Relaxed point defects in Ca6Bi2S9 (Cmcm)

Each is one defect in a periodic cell, named by the atoms that it adds and removes. Nearby atoms may have rearranged, and its site needn't be the most stable one. Unless it was free, the lattice is the bulk crystal's, which may come from another functional.

One S vacancy (Bi12Ca36S53), relaxed in r2SCAN+rVV10:
101
Lattice="-5.958 -6.6432 0 5.958 -6.6432 0 0 0 30.5984" pbc="T T T"
Ca -1.99 -6.646 0.021
Ca 1.99 -6.646 0.021
Ca 0 0 0.023
S -3.961 -8.468 0.894
S 3.961 -8.468 0.894
S 0 -8.449 0.903
Ca 0 -3.624 1.727
Ca -1.96 -10.277 1.783
Ca 1.96 -10.277 1.783
S 0 -12.099 2.537
S -1.978 -5.432 2.613
S 1.978 -5.432 2.613
Ca -4.002 -7.205 3.445
Ca 4.002 -7.205 3.445
Ca 0 -7.271 3.487
S 0 -2.422 4.349
S -2.034 -9.021 4.406
S 2.034 -9.021 4.406
Bi -2.01 -4.141 5.284
Bi 2.01 -4.141 5.284
Bi 0 -10.779 5.849
S 0 -6.117 5.969
S -4.046 -6.013 5.963
S 4.046 -6.013 5.963
Ca -2.068 -7.274 7.65
Ca 2.068 -7.274 7.65
S -2.099 -2.805 7.65
S 2.099 -2.805 7.65
Ca 0 -0.921 7.65
S 0 -6.117 9.33
S -4.046 -6.013 9.336
S 4.046 -6.013 9.336
Bi 0 -10.779 9.45
Bi -2.01 -4.141 10.015
Bi 2.01 -4.141 10.015
S -2.034 -9.021 10.893
S 2.034 -9.021 10.893
S 0 -2.422 10.951
Ca 0 -7.271 11.812
Ca -4.002 -7.205 11.855
Ca 4.002 -7.205 11.855
S -1.978 -5.432 12.686
S 1.978 -5.432 12.686
S 0 -12.099 12.762
Ca -1.96 -10.277 13.517
Ca 1.96 -10.277 13.517
Ca 0 -3.624 13.572
S -3.961 -8.468 14.405
S 3.961 -8.468 14.405
S 0 -8.449 14.396
Ca -1.99 -6.646 15.278
Ca 1.99 -6.646 15.278
Ca 0 0 15.276
S -3.966 -4.83 16.134
S 0 -4.837 16.134
S 3.966 -4.83 16.134
Ca 0 -9.667 16.989
Ca -1.989 -3.021 16.995
Ca 1.989 -3.021 16.995
S -1.984 -7.853 17.851
S 1.984 -7.853 17.851
S 0 -1.215 17.859
Ca 0 -6.051 18.724
Ca -3.972 -6.05 18.719
Ca 3.972 -6.05 18.719
S 0 -10.872 19.576
S -1.985 -4.23 19.58
S 1.985 -4.23 19.58
Bi -1.986 -9.111 20.613
Bi 1.986 -9.111 20.613
Bi 0 -2.467 20.611
S -3.971 -7.238 21.224
S 0 -7.241 21.226
S 3.971 -7.238 21.224
Ca 0 -12.488 22.949
S -1.984 -10.469 22.949
S 1.984 -10.469 22.949
Ca -1.986 -5.841 22.949
Ca 1.986 -5.841 22.949
S 0 -3.826 22.949
S -3.971 -7.238 24.673
S 0 -7.241 24.672
S 3.971 -7.238 24.673
Bi -1.986 -9.111 25.285
Bi 1.986 -9.111 25.285
Bi 0 -2.467 25.287
S 0 -10.872 26.321
S -1.985 -4.23 26.317
S 1.985 -4.23 26.317
Ca 0 -6.051 27.173
Ca -3.972 -6.05 27.178
Ca 3.972 -6.05 27.178
S -1.984 -7.853 28.046
S 1.984 -7.853 28.046
S 0 -1.215 28.039
Ca 0 -9.667 28.908
Ca -1.989 -3.021 28.902
Ca 1.989 -3.021 28.902
S -3.966 -4.83 29.763
S 0 -4.837 29.763
S 3.966 -4.83 29.763
